Relaxed structures from a DFT study of the etch step (*O)SiF3 + NH3(g) → *OH + SiF3(NH2)(g) (NH3 breaking the last Si-O back bond; once the site has reacted with 1 HF) on α-quartz SiO2(0001) with 9.7 geminal silanols per nm²

They can include metastable forms, forms that only their symmetry keeps from distorting, and reference structures, such as a clean host or a free molecule. Many lattices were held, and may come from another functional. Learned potentials proposed many of the starting structures, and made any amorphous part.

A slab (3 F, 30 H, 1 N, 82 O and 35 Si atoms), relaxed in r2SCAN+rVV10 with the first 56 atoms held:
151
Lattice="12.8783 0 0 -6.4392 11.153 0 0 0 25" pbc="T T F"
O 4.898 0.035 6
H 0.004 0.703 6.009
O 0.299 1.628 6
H 8.283 2.296 6.009
O 8.578 3.221 6
H 3.683 3.89 6.009
O 3.978 4.815 6
H -0.916 5.483 6.009
O -0.621 6.408 6
H 7.363 7.076 6.009
O 7.658 8.001 6
H 2.764 8.669 6.009
O 3.058 9.595 6
H -1.836 10.263 6.009
H 6.634 0.006 6.192
H 2.035 1.599 6.192
H 10.314 3.192 6.192
H 5.714 4.786 6.192
H 1.115 6.379 6.192
H -3.484 7.972 6.192
H 4.794 9.565 6.192
O 7.541 0.274 6.441
O 2.942 1.867 6.441
O -1.658 3.46 6.441
O 6.621 5.053 6.441
O 2.022 6.647 6.441
O -2.578 8.24 6.441
O 5.701 9.833 6.441
Si 4.106 0.968 7.098
Si -0.493 2.562 7.098
Si 7.786 4.155 7.098
Si 3.187 5.748 7.098
Si -1.413 7.341 7.098
Si 6.866 8.935 7.098
Si 2.267 10.528 7.098
O 9.677 0.513 7.697
O 5.077 2.107 7.697
O 0.478 3.7 7.697
O 8.757 5.293 7.697
O 4.157 6.887 7.697
O -0.442 8.48 7.697
O -5.042 10.073 7.697
O -0.869 1.538 8.291
O 7.41 3.131 8.291
O 2.81 4.724 8.291
O -1.789 6.317 8.291
O 6.49 7.911 8.291
O 1.891 9.504 8.291
O -2.709 11.097 8.291
Si 10.744 0.739 8.89
Si 6.144 2.333 8.89
Si 1.545 3.926 8.89
Si -3.054 5.519 8.89
Si 5.225 7.113 8.89
Si 0.625 8.706 8.89
Si -3.974 10.299 8.89
O 4.859 10.465 9.397
O 6.599 0.906 9.5
O 10.298 4.104 9.495
O 5.702 5.692 9.472
O 1.106 7.292 9.481
O -3.479 8.89 9.487
O 2.038 2.547 9.597
O 10.07 1.563 10.102
O 5.48 3.162 10.106
O 0.841 4.781 10.079
O 9.146 6.387 10.1
O 4.488 7.934 10.06
O -0.087 9.521 10.087
O -4.665 11.145 10.075
Si 4.45 9.454 10.584
Si 10.015 3.064 10.701
Si 5.43 4.665 10.685
Si 0.826 6.268 10.695
Si -3.774 7.888 10.723
Si -0.178 11.012 10.684
Si 1.725 1.447 10.762
O 2.945 9.818 11.038
O 4.788 0.051 11.308
O 8.546 3.271 11.336
O 3.968 4.845 11.348
O 0.235 1.667 11.351
O -0.594 6.514 11.423
O 7.672 8.216 11.406
O -1.739 3.295 11.843
O 6.57 4.931 11.798
O 1.983 6.502 11.803
O -2.617 8.115 11.839
O 5.452 9.625 11.818
O 7.323 0.05 11.892
O 2.798 1.55 11.991
Si 2.3 10.559 12.309
Si -0.482 2.534 12.506
Si 7.839 4.193 12.464
Si 3.27 5.791 12.456
Si -1.339 7.424 12.537
Si 6.846 9.129 12.479
Si 4.098 0.784 12.569
O 9.674 0.573 12.895
O -5.183 10.418 12.904
O 8.925 5.238 13.027
O 4.348 6.854 12.983
O 0.629 3.557 13.085
O -0.305 8.522 13.141
O 5.116 1.855 13.213
O 2.127 9.454 13.471
O 7.307 3.298 13.692
O 2.776 4.927 13.735
O -2.618 10.834 13.744
O 11.879 1.649 13.759
O -1.832 6.564 13.802
O 6.441 8.249 13.776
H -5.317 10.805 13.808
Si 10.533 0.871 14.233
Si 0.88 8.771 14.218
Si 6.103 2.453 14.346
Si 1.528 4.09 14.306
Si -3.012 5.577 14.312
Si 5.269 7.262 14.259
O -2.11 4.341 14.877
O 6.061 6.031 14.946
O 1.455 7.467 14.972
H 4.271 9.801 15.043
H 10.325 3.499 15.131
H 5.652 5.16 15.137
H 0.98 6.617 15.117
Si -2.935 10.065 15.093
O 4.549 10.739 15.072
H 6.801 0.394 15.225
O 9.713 1.922 15.178
O 2.296 2.937 15.189
H -0.402 4.792 15.183
F -4.242 9.215 15.159
H 0.474 1.25 15.292
O 6.877 1.374 15.266
H 8.754 1.767 15.3
H 4.252 3.313 15.269
O 5.21 3.48 15.257
O 0.564 4.981 15.276
H 7.998 6.279 15.318
H 3.358 7.768 15.303
O 4.286 8.066 15.296
O 0.494 9.909 15.344
F -1.859 8.961 15.447
N 0.86 0.334 15.481
O 8.955 6.213 15.476
H 6.498 10.896 15.692
H 1.922 2.723 16.047
H -0.101 9.603 16.036
H 1.437 0.384 16.313
F -2.853 11.07 16.311

A slab (3 F, 30 H, 1 N, 82 O and 35 Si atoms), relaxed in r2SCAN+rVV10 with the first 56 atoms held:
151
Lattice="12.8783 0 0 -6.4392 11.153 0 0 0 25" pbc="T T F"
O 4.898 0.035 6
H 0.004 0.703 6.009
O 0.299 1.628 6
H 8.283 2.296 6.009
O 8.578 3.221 6
H 3.683 3.89 6.009
O 3.978 4.815 6
H -0.916 5.483 6.009
O -0.621 6.408 6
H 7.363 7.076 6.009
O 7.658 8.001 6
H 2.764 8.669 6.009
O 3.058 9.595 6
H -1.836 10.263 6.009
H 6.634 0.006 6.192
H 2.035 1.599 6.192
H 10.314 3.192 6.192
H 5.714 4.786 6.192
H 1.115 6.379 6.192
H -3.484 7.972 6.192
H 4.794 9.565 6.192
O 7.541 0.274 6.441
O 2.942 1.867 6.441
O -1.658 3.46 6.441
O 6.621 5.053 6.441
O 2.022 6.647 6.441
O -2.578 8.24 6.441
O 5.701 9.833 6.441
Si 4.106 0.968 7.098
Si -0.493 2.562 7.098
Si 7.786 4.155 7.098
Si 3.187 5.748 7.098
Si -1.413 7.341 7.098
Si 6.866 8.935 7.098
Si 2.267 10.528 7.098
O 9.677 0.513 7.697
O 5.077 2.107 7.697
O 0.478 3.7 7.697
O 8.757 5.293 7.697
O 4.157 6.887 7.697
O -0.442 8.48 7.697
O -5.042 10.073 7.697
O -0.869 1.538 8.291
O 7.41 3.131 8.291
O 2.81 4.724 8.291
O -1.789 6.317 8.291
O 6.49 7.911 8.291
O 1.891 9.504 8.291
O -2.709 11.097 8.291
Si 10.744 0.739 8.89
Si 6.144 2.333 8.89
Si 1.545 3.926 8.89
Si -3.054 5.519 8.89
Si 5.225 7.113 8.89
Si 0.625 8.706 8.89
Si -3.974 10.299 8.89
O 4.822 10.464 9.427
O 6.565 0.908 9.521
O 2.048 2.54 9.55
O 10.304 4.1 9.485
O 5.711 5.703 9.49
O 1.1 7.284 9.478
O -3.483 8.891 9.493
O 4.464 7.926 10.05
O 1.792 0 10.082
O 10.07 1.567 10.099
O 5.474 3.175 10.095
O 0.844 4.766 10.086
O 9.161 6.375 10.103
O -0.058 9.532 10.1
Si 4.421 9.432 10.603
Si 1.794 1.473 10.733
Si 10.034 3.067 10.698
Si 5.437 4.666 10.698
Si 0.814 6.262 10.694
Si -3.748 7.872 10.724
Si -0.152 11.015 10.728
O 2.94 9.761 11.14
O 0.327 1.629 11.424
O 8.586 3.287 11.367
O 3.976 4.853 11.364
O -0.615 6.497 11.401
O 7.678 8.138 11.388
O -1.604 11.147 11.426
O -1.682 3.284 11.807
O 6.578 4.913 11.813
O 1.967 6.48 11.809
O -2.605 8.112 11.846
O 5.466 9.582 11.806
O 7.401 0.119 11.879
O 2.883 1.622 11.921
Si 2.343 10.61 12.376
Si -0.421 2.583 12.508
Si 7.866 4.215 12.487
Si 3.268 5.801 12.463
Si -1.318 7.424 12.539
Si 6.832 9.019 12.453
Si 4.123 0.834 12.619
H -5.682 11.146 12.584
O 9.829 0.569 12.892
O -5.237 10.349 12.904
O 0.672 3.644 13.041
O 8.935 5.292 13.021
O 4.324 6.886 12.984
O -0.224 8.487 13.081
O 5.196 1.911 13.175
O 2.098 9.632 13.633
O 7.381 3.328 13.738
O 6.481 8.129 13.739
O -0.858 1.689 13.778
O 2.809 4.945 13.768
O -1.788 6.541 13.799
O -2.82 11.116 13.865
Si 10.715 0.825 14.233
Si 6.206 2.402 14.341
Si 1.505 4.181 14.307
Si -2.975 5.563 14.306
Si 5.266 7.218 14.269
Si 0.848 8.826 14.254
O -2.08 4.287 14.801
O 6.017 5.963 14.943
O 1.549 7.535 14.938
O 4.947 10.686 14.91
F -2.172 9.099 15.04
H -5.711 11.028 14.958
O 7.046 1.259 15.11
H 10.369 3.469 15.129
H 4.549 9.808 15.092
H 1.689 1.211 15.199
H -0.418 4.881 15.17
H 5.629 5.096 15.172
H 1.042 6.729 15.172
Si -3.355 10.26 15.161
H 6.783 0.316 15.254
H 8.879 1.606 15.278
O 9.849 1.755 15.255
O 2.135 2.999 15.276
H 4.355 3.18 15.324
O 5.309 3.343 15.35
O 0.543 5.092 15.251
H 3.39 7.861 15.293
O 4.343 8.079 15.312
F -4.43 9.068 15.281
H 8.12 6.376 15.377
O 0.203 9.83 15.366
N 1.543 0.234 15.458
O 9.034 6.108 15.541
H -0.74 9.621 15.533
H 1.884 3.122 16.198
H 1.31 0.208 16.448
F -2.728 10.871 16.517

A slab (3 F, 30 H, 1 N, 82 O and 35 Si atoms), relaxed in r2SCAN+rVV10 with the first 56 atoms held:
151
Lattice="12.8783 0 0 -6.4392 11.153 0 0 0 25" pbc="T T F"
O 4.898 0.035 6
H 0.004 0.703 6.009
O 0.299 1.628 6
H 8.283 2.296 6.009
O 8.578 3.221 6
H 3.683 3.89 6.009
O 3.978 4.815 6
H -0.916 5.483 6.009
O -0.621 6.408 6
H 7.363 7.076 6.009
O 7.658 8.001 6
H 2.764 8.669 6.009
O 3.058 9.595 6
H -1.836 10.263 6.009
H 6.634 0.006 6.192
H 2.035 1.599 6.192
H 10.314 3.192 6.192
H 5.714 4.786 6.192
H 1.115 6.379 6.192
H -3.484 7.972 6.192
H 4.794 9.565 6.192
O 7.541 0.274 6.441
O 2.942 1.867 6.441
O -1.658 3.46 6.441
O 6.621 5.053 6.441
O 2.022 6.647 6.441
O -2.578 8.24 6.441
O 5.701 9.833 6.441
Si 4.106 0.968 7.098
Si -0.493 2.562 7.098
Si 7.786 4.155 7.098
Si 3.187 5.748 7.098
Si -1.413 7.341 7.098
Si 6.866 8.935 7.098
Si 2.267 10.528 7.098
O 9.677 0.513 7.697
O 5.077 2.107 7.697
O 0.478 3.7 7.697
O 8.757 5.293 7.697
O 4.157 6.887 7.697
O -0.442 8.48 7.697
O -5.042 10.073 7.697
O -0.869 1.538 8.291
O 7.41 3.131 8.291
O 2.81 4.724 8.291
O -1.789 6.317 8.291
O 6.49 7.911 8.291
O 1.891 9.504 8.291
O -2.709 11.097 8.291
Si 10.744 0.739 8.89
Si 6.144 2.333 8.89
Si 1.545 3.926 8.89
Si -3.054 5.519 8.89
Si 5.225 7.113 8.89
Si 0.625 8.706 8.89
Si -3.974 10.299 8.89
O 6.582 0.907 9.496
O 2.055 2.536 9.532
O 10.33 4.1 9.465
O 5.693 5.695 9.49
O 1.092 7.294 9.506
O -3.512 8.873 9.481
O 4.794 10.465 9.452
O 1.81 0.001 10.088
O 10.062 1.569 10.092
O 5.476 3.168 10.102
O 0.843 4.773 10.085
O 9.163 6.346 10.108
O 4.496 7.934 10.07
O -0.062 9.545 10.097
Si 4.451 9.435 10.646
Si 1.782 1.479 10.731
Si 10.033 3.072 10.677
Si 5.423 4.661 10.702
Si 0.814 6.258 10.716
Si -3.772 7.844 10.699
Si -0.127 11.035 10.719
O 0.303 1.691 11.349
O 8.567 3.319 11.297
O 2.986 9.703 11.261
O 4.88 0.075 11.444
O 3.967 4.841 11.382
O -0.619 6.497 11.431
O 7.638 8.022 11.355
O 7.454 0.149 11.836
O -1.724 3.282 11.823
O 6.562 4.919 11.82
O 1.967 6.469 11.835
O -2.636 8.128 11.82
O 5.548 9.617 11.807
O 2.892 1.675 11.901
Si 7.883 4.235 12.44
Si 6.884 8.975 12.423
Si 2.349 10.626 12.425
Si -0.425 2.59 12.472
Si 3.263 5.777 12.495
Si -1.348 7.449 12.527
Si 4.158 0.945 12.614
O -5.046 10.23 12.789
O 9.857 0.568 12.924
O 0.642 3.691 12.986
O 8.95 5.326 12.958
O 4.34 6.855 13.01
H -4.093 10.147 12.981
O -0.281 8.541 13.062
O 5.206 2.031 13.197
O 7.464 3.337 13.706
O 1.988 9.737 13.723
O 3.611 0.002 13.809
O -0.828 1.72 13.773
O 2.788 4.926 13.801
O -1.85 6.65 13.833
O 6.492 8.176 13.768
Si 10.756 0.859 14.248
Si 6.29 2.431 14.336
Si 1.444 4.183 14.286
Si -3.036 5.635 14.288
Si 5.274 7.242 14.282
Si 0.756 8.857 14.273
H -5.271 10.971 14.294
O -2.141 4.381 14.827
O 1.494 7.575 14.925
O 7.126 1.207 14.99
O 6.053 6.013 14.98
O 4.968 10.726 14.96
H 10.33 3.533 15.108
H 1.011 6.743 15.132
H 4.548 9.856 15.117
N 1.496 0.174 15.209
H 6.735 0.347 15.25
H 1.349 1.194 15.188
O 1.903 2.927 15.248
H -0.457 4.941 15.157
H 5.696 5.129 15.208
O 0.506 5.159 15.193
H 8.929 1.624 15.279
O 9.89 1.811 15.255
H 7.94 6.232 15.308
H 3.375 7.895 15.265
O 4.329 8.104 15.304
O 5.571 3.422 15.431
O 8.904 6.251 15.438
O -0.002 9.776 15.392
F -2.684 9.481 15.519
Si -3.146 11.029 15.508
H -0.905 9.501 15.617
F 4.398 1.034 15.812
H 4.86 3.001 15.926
H -5.537 10.944 15.941
H 1.831 3.126 16.188
F -3.529 11.007 17.109

A slab (3 F, 30 H, 1 N, 82 O and 35 Si atoms), relaxed in r2SCAN+rVV10 with the first 56 atoms held:
151
Lattice="12.8783 0 0 -6.4392 11.153 0 0 0 25" pbc="T T F"
O 4.898 0.035 6
H 0.004 0.703 6.009
O 0.299 1.628 6
H 8.283 2.296 6.009
O 8.578 3.221 6
H 3.683 3.89 6.009
O 3.978 4.815 6
H -0.916 5.483 6.009
O -0.621 6.408 6
H 7.363 7.076 6.009
O 7.658 8.001 6
H 2.764 8.669 6.009
O 3.058 9.595 6
H -1.836 10.263 6.009
H 6.634 0.006 6.192
H 2.035 1.599 6.192
H 10.314 3.192 6.192
H 5.714 4.786 6.192
H 1.115 6.379 6.192
H -3.484 7.972 6.192
H 4.794 9.565 6.192
O 7.541 0.274 6.441
O 2.942 1.867 6.441
O -1.658 3.46 6.441
O 6.621 5.053 6.441
O 2.022 6.647 6.441
O -2.578 8.24 6.441
O 5.701 9.833 6.441
Si 4.106 0.968 7.098
Si -0.493 2.562 7.098
Si 7.786 4.155 7.098
Si 3.187 5.748 7.098
Si -1.413 7.341 7.098
Si 6.866 8.935 7.098
Si 2.267 10.528 7.098
O 9.677 0.513 7.697
O 5.077 2.107 7.697
O 0.478 3.7 7.697
O 8.757 5.293 7.697
O 4.157 6.887 7.697
O -0.442 8.48 7.697
O -5.042 10.073 7.697
O -0.869 1.538 8.291
O 7.41 3.131 8.291
O 2.81 4.724 8.291
O -1.789 6.317 8.291
O 6.49 7.911 8.291
O 1.891 9.504 8.291
O -2.709 11.097 8.291
Si 10.744 0.739 8.89
Si 6.144 2.333 8.89
Si 1.545 3.926 8.89
Si -3.054 5.519 8.89
Si 5.225 7.113 8.89
Si 0.625 8.706 8.89
Si -3.974 10.299 8.89
O 6.628 0.913 9.477
O 2.049 2.532 9.54
O 10.297 4.1 9.486
O 5.699 5.691 9.479
O 1.097 7.29 9.493
O -3.509 8.875 9.477
O 4.779 10.462 9.457
O 10.061 1.571 10.096
O 5.473 3.163 10.105
O 0.845 4.767 10.081
O 9.14 6.355 10.097
O 4.514 7.937 10.082
O -0.05 9.546 10.095
O -4.641 11.146 10.09
Si 1.755 1.471 10.733
Si 10.022 3.067 10.701
Si 5.43 4.665 10.696
Si 0.811 6.253 10.699
Si -3.79 7.851 10.694
Si 4.461 9.438 10.664
Si -0.086 11.041 10.693
O 2.998 9.684 11.3
O 4.898 0.101 11.358
O 0.286 1.695 11.359
O 8.567 3.287 11.37
O 3.974 4.867 11.369
O -0.647 6.468 11.368
O 7.641 8.075 11.376
O 7.465 0.14 11.841
O -1.722 3.298 11.827
O 6.571 4.918 11.812
O 1.95 6.475 11.828
O -2.648 8.115 11.813
O 5.564 9.659 11.812
O 2.865 1.638 11.913
Si 4.186 0.95 12.529
Si -0.419 2.617 12.485
Si 7.87 4.237 12.481
Si 3.261 5.801 12.481
Si -1.346 7.422 12.472
Si 6.892 9.028 12.457
Si 2.35 10.608 12.459
O -0.261 8.519 12.947
O -5.043 10.262 12.901
O 9.855 0.548 12.967
O 0.642 3.734 12.969
O 8.942 5.324 12.994
O 4.315 6.904 12.993
H -4.091 10.118 13.017
O 5.198 2.056 13.118
O -2.587 11.023 13.731
O -0.846 1.776 13.794
O 7.393 3.4 13.778
O 2.816 4.95 13.787
O -1.805 6.636 13.803
O 6.472 8.198 13.779
O 1.936 9.733 13.754
Si 0.635 8.903 14.244
Si 10.763 0.893 14.278
Si 6.177 2.5 14.335
Si 1.519 4.117 14.275
Si -3.035 5.697 14.3
Si 5.239 7.279 14.278
H 3.211 0.074 14.443
H -1.174 10.08 14.733
O -2.223 4.447 14.949
H -5.264 10.346 14.949
O 2.193 2.843 15.043
O 6.001 6.036 14.977
O 4.991 10.779 15.008
O 6.961 1.304 15.092
O 1.295 7.686 15.072
H 6.613 0.4 15.244
H 10.252 3.577 15.157
H -0.376 4.831 15.224
H 5.597 5.171 15.195
H 0.879 6.812 15.224
O -0.319 9.881 15.158
H 4.569 9.916 15.187
H 8.9 1.657 15.281
O 9.857 1.847 15.253
H 4.31 3.256 15.328
O 5.266 3.427 15.335
O 0.585 5.028 15.256
H 7.96 6.371 15.286
O 8.92 6.516 15.346
H 3.351 7.951 15.296
O 4.304 8.147 15.3
H 1.633 2.368 15.674
H -4.214 9.445 15.844
N -4.64 10.364 15.756
F 0.631 1.328 16.83
Si -5.333 11 17.156
F 6.315 10.247 17.772
F -4.241 11.088 18.282

A slab (3 F, 30 H, 1 N, 82 O and 35 Si atoms), relaxed in r2SCAN+rVV10 with the first 56 atoms held:
151
Lattice="12.8783 0 0 -6.4392 11.153 0 0 0 25" pbc="T T F"
O 4.898 0.035 6
H 0.004 0.703 6.009
O 0.299 1.628 6
H 8.283 2.296 6.009
O 8.578 3.221 6
H 3.683 3.89 6.009
O 3.978 4.815 6
H -0.916 5.483 6.009
O -0.621 6.408 6
H 7.363 7.076 6.009
O 7.658 8.001 6
H 2.764 8.669 6.009
O 3.058 9.595 6
H -1.836 10.263 6.009
H 6.634 0.006 6.192
H 2.035 1.599 6.192
H 10.314 3.192 6.192
H 5.714 4.786 6.192
H 1.115 6.379 6.192
H -3.484 7.972 6.192
H 4.794 9.565 6.192
O 7.541 0.274 6.441
O 2.942 1.867 6.441
O -1.658 3.46 6.441
O 6.621 5.053 6.441
O 2.022 6.647 6.441
O -2.578 8.24 6.441
O 5.701 9.833 6.441
Si 4.106 0.968 7.098
Si -0.493 2.562 7.098
Si 7.786 4.155 7.098
Si 3.187 5.748 7.098
Si -1.413 7.341 7.098
Si 6.866 8.935 7.098
Si 2.267 10.528 7.098
O 9.677 0.513 7.697
O 5.077 2.107 7.697
O 0.478 3.7 7.697
O 8.757 5.293 7.697
O 4.157 6.887 7.697
O -0.442 8.48 7.697
O -5.042 10.073 7.697
O -0.869 1.538 8.291
O 7.41 3.131 8.291
O 2.81 4.724 8.291
O -1.789 6.317 8.291
O 6.49 7.911 8.291
O 1.891 9.504 8.291
O -2.709 11.097 8.291
Si 10.744 0.739 8.89
Si 6.144 2.333 8.89
Si 1.545 3.926 8.89
Si -3.054 5.519 8.89
Si 5.225 7.113 8.89
Si 0.625 8.706 8.89
Si -3.974 10.299 8.89
O 6.633 0.912 9.472
O 2.053 2.524 9.51
O 10.317 4.102 9.474
O 5.689 5.69 9.485
O 1.092 7.299 9.527
O -3.49 8.883 9.478
O 4.801 10.473 9.47
O 10.024 1.562 10.071
O 5.476 3.158 10.105
O 0.85 4.766 10.084
O 9.144 6.379 10.097
O 4.512 7.935 10.078
O -0.074 9.547 10.084
O -4.641 11.141 10.098
Si 1.753 1.479 10.708
Si 9.97 3.059 10.659
Si 5.413 4.657 10.697
Si 0.828 6.245 10.729
Si -3.733 7.877 10.719
Si 4.453 9.434 10.657
Si -0.122 11.042 10.681
O 8.496 3.315 11.25
O 2.975 9.687 11.247
O 4.856 0.141 11.319
O 0.265 1.698 11.307
O 3.948 4.818 11.355
O -0.603 6.447 11.448
O 7.744 8.202 11.461
O -1.817 3.235 11.834
O 6.536 4.929 11.828
O -2.558 8.11 11.799
O 5.536 9.619 11.833
O 7.414 0.103 11.851
O 2.838 1.678 11.902
O 1.971 6.436 11.859
Si -0.48 2.589 12.433
Si 7.851 4.217 12.431
Si 2.321 10.586 12.423
Si 4.159 0.975 12.514
Si 3.247 5.7 12.516
Si -1.334 7.384 12.549
Si 6.859 9.022 12.531
O 9.811 0.553 12.907
O 0.52 3.747 12.926
O 8.946 5.281 12.947
O 5.191 2.032 13.149
O 4.311 6.767 13.066
O -0.287 8.478 13.122
O -5.198 10.342 13.094
H -5.827 11.019 13.396
O -0.809 1.631 13.711
O 7.448 3.297 13.682
O 1.991 9.672 13.714
O -2.688 11.109 13.706
O 2.781 4.782 13.772
O -1.857 6.568 13.836
O 6.458 8.094 13.776
Si 10.757 0.787 14.209
Si 1.43 4.036 14.232
Si 6.254 2.423 14.327
Si -3.022 5.525 14.28
Si 5.264 7.154 14.322
Si 0.777 8.79 14.303
F -3.739 8.765 14.463
O -2.106 4.262 14.765
Si -3.551 10.295 14.758
O 4.993 10.623 14.82
O 7.06 1.17 14.97
O 1.877 2.658 14.977
O 6.051 5.928 15.011
O 1.502 7.505 14.96
H 1.194 1.988 15.099
H 10.355 3.442 15.1
H 1.054 6.643 15.131
H 4.573 9.781 15.086
H 6.721 0.272 15.169
H -0.386 4.84 15.2
O 0.579 5.022 15.221
H 5.7 5.032 15.233
H 8.949 1.557 15.263
O 9.917 1.705 15.267
H 7.973 6.118 15.34
H 3.382 7.814 15.321
O 4.334 8.028 15.35
O 5.523 3.351 15.429
O 0.067 9.749 15.423
O 8.929 6.029 15.493
F -4.748 11.047 15.471
H -0.837 9.582 15.723
F -2.551 10.198 16.027
H 4.932 2.892 16.134
H 3.022 2.302 16.709
N 3.928 2.138 17.143
H 4.055 1.133 17.21
H 3.902 2.506 18.088

A slab (3 F, 30 H, 1 N, 82 O and 35 Si atoms), relaxed in r2SCAN+rVV10 with the first 56 atoms held:
151
Lattice="12.8783 0 0 -6.4392 11.153 0 0 0 25" pbc="T T F"
O 4.898 0.035 6
H 0.004 0.703 6.009
O 0.299 1.628 6
H 8.283 2.296 6.009
O 8.578 3.221 6
H 3.683 3.89 6.009
O 3.978 4.815 6
H -0.916 5.483 6.009
O -0.621 6.408 6
H 7.363 7.076 6.009
O 7.658 8.001 6
H 2.764 8.669 6.009
O 3.058 9.595 6
H -1.836 10.263 6.009
H 6.634 0.006 6.192
H 2.035 1.599 6.192
H 10.314 3.192 6.192
H 5.714 4.786 6.192
H 1.115 6.379 6.192
H -3.484 7.972 6.192
H 4.794 9.565 6.192
O 7.541 0.274 6.441
O 2.942 1.867 6.441
O -1.658 3.46 6.441
O 6.621 5.053 6.441
O 2.022 6.647 6.441
O -2.578 8.24 6.441
O 5.701 9.833 6.441
Si 4.106 0.968 7.098
Si -0.493 2.562 7.098
Si 7.786 4.155 7.098
Si 3.187 5.748 7.098
Si -1.413 7.341 7.098
Si 6.866 8.935 7.098
Si 2.267 10.528 7.098
O 9.677 0.513 7.697
O 5.077 2.107 7.697
O 0.478 3.7 7.697
O 8.757 5.293 7.697
O 4.157 6.887 7.697
O -0.442 8.48 7.697
O -5.042 10.073 7.697
O -0.869 1.538 8.291
O 7.41 3.131 8.291
O 2.81 4.724 8.291
O -1.789 6.317 8.291
O 6.49 7.911 8.291
O 1.891 9.504 8.291
O -2.709 11.097 8.291
Si 10.744 0.739 8.89
Si 6.144 2.333 8.89
Si 1.545 3.926 8.89
Si -3.054 5.519 8.89
Si 5.225 7.113 8.89
Si 0.625 8.706 8.89
Si -3.974 10.299 8.89
O 6.633 0.912 9.473
O 2.053 2.524 9.511
O 10.317 4.102 9.475
O 5.69 5.69 9.485
O 1.092 7.299 9.528
O -3.489 8.883 9.478
O 4.801 10.473 9.469
O 10.025 1.562 10.072
O 5.476 3.158 10.105
O 0.85 4.765 10.084
O 9.144 6.379 10.097
O 4.512 7.935 10.078
O -0.074 9.547 10.084
O -4.641 11.141 10.098
Si 1.754 1.48 10.709
Si 9.971 3.059 10.66
Si 5.414 4.657 10.697
Si 0.827 6.245 10.729
Si -3.732 7.877 10.718
Si 4.453 9.434 10.656
Si -0.121 11.042 10.682
O 2.975 9.687 11.247
O 4.858 0.142 11.32
O 0.267 1.699 11.309
O 8.497 3.313 11.251
O 3.949 4.818 11.355
O -0.604 6.446 11.448
O 7.744 8.203 11.459
O -1.816 3.235 11.835
O 6.537 4.929 11.828
O -2.559 8.109 11.8
O 5.535 9.62 11.832
O 7.415 0.103 11.852
O 2.839 1.679 11.902
O 1.971 6.436 11.859
Si -0.479 2.589 12.435
Si 7.852 4.216 12.431
Si 2.322 10.585 12.423
Si 4.161 0.977 12.515
Si 3.248 5.701 12.515
Si -1.334 7.383 12.55
Si 6.859 9.023 12.529
O 9.812 0.552 12.908
O 0.519 3.748 12.929
O 8.948 5.28 12.945
O 4.311 6.769 13.065
O -0.287 8.477 13.122
O -5.196 10.343 13.09
O 5.192 2.035 13.151
H -5.824 11.021 13.393
O -0.808 1.631 13.712
O 7.449 3.299 13.684
O 1.992 9.671 13.714
O -2.688 11.112 13.708
O 2.783 4.782 13.772
O -1.857 6.568 13.837
O 6.458 8.097 13.775
Si 10.758 0.787 14.21
Si 1.432 4.035 14.233
Si 6.254 2.425 14.33
Si -3.023 5.525 14.281
Si 5.266 7.154 14.32
Si 0.777 8.789 14.303
F -3.736 8.765 14.458
O -2.107 4.263 14.768
Si -3.551 10.295 14.757
O 4.993 10.623 14.823
O 7.06 1.172 14.973
O 1.878 2.656 14.976
O 6.057 5.927 15.003
O 1.503 7.505 14.962
H 1.191 1.989 15.099
H 10.353 3.442 15.1
H 1.055 6.643 15.133
H 4.573 9.78 15.087
H 6.72 0.274 15.171
H -0.38 4.839 15.207
O 0.585 5.021 15.226
H 5.703 5.035 15.233
H 8.949 1.557 15.262
O 9.917 1.704 15.267
H 7.967 6.114 15.333
H 3.384 7.811 15.322
O 5.523 3.351 15.433
O 4.337 8.023 15.353
O 0.067 9.749 15.423
O 8.924 6.029 15.49
F -4.75 11.043 15.469
H -0.836 9.58 15.724
F -2.551 10.197 16.026
H 4.935 2.886 16.135
H 3.03 2.261 16.708
N 3.94 2.105 17.136
H 4.082 1.101 17.189
H 3.911 2.459 18.086
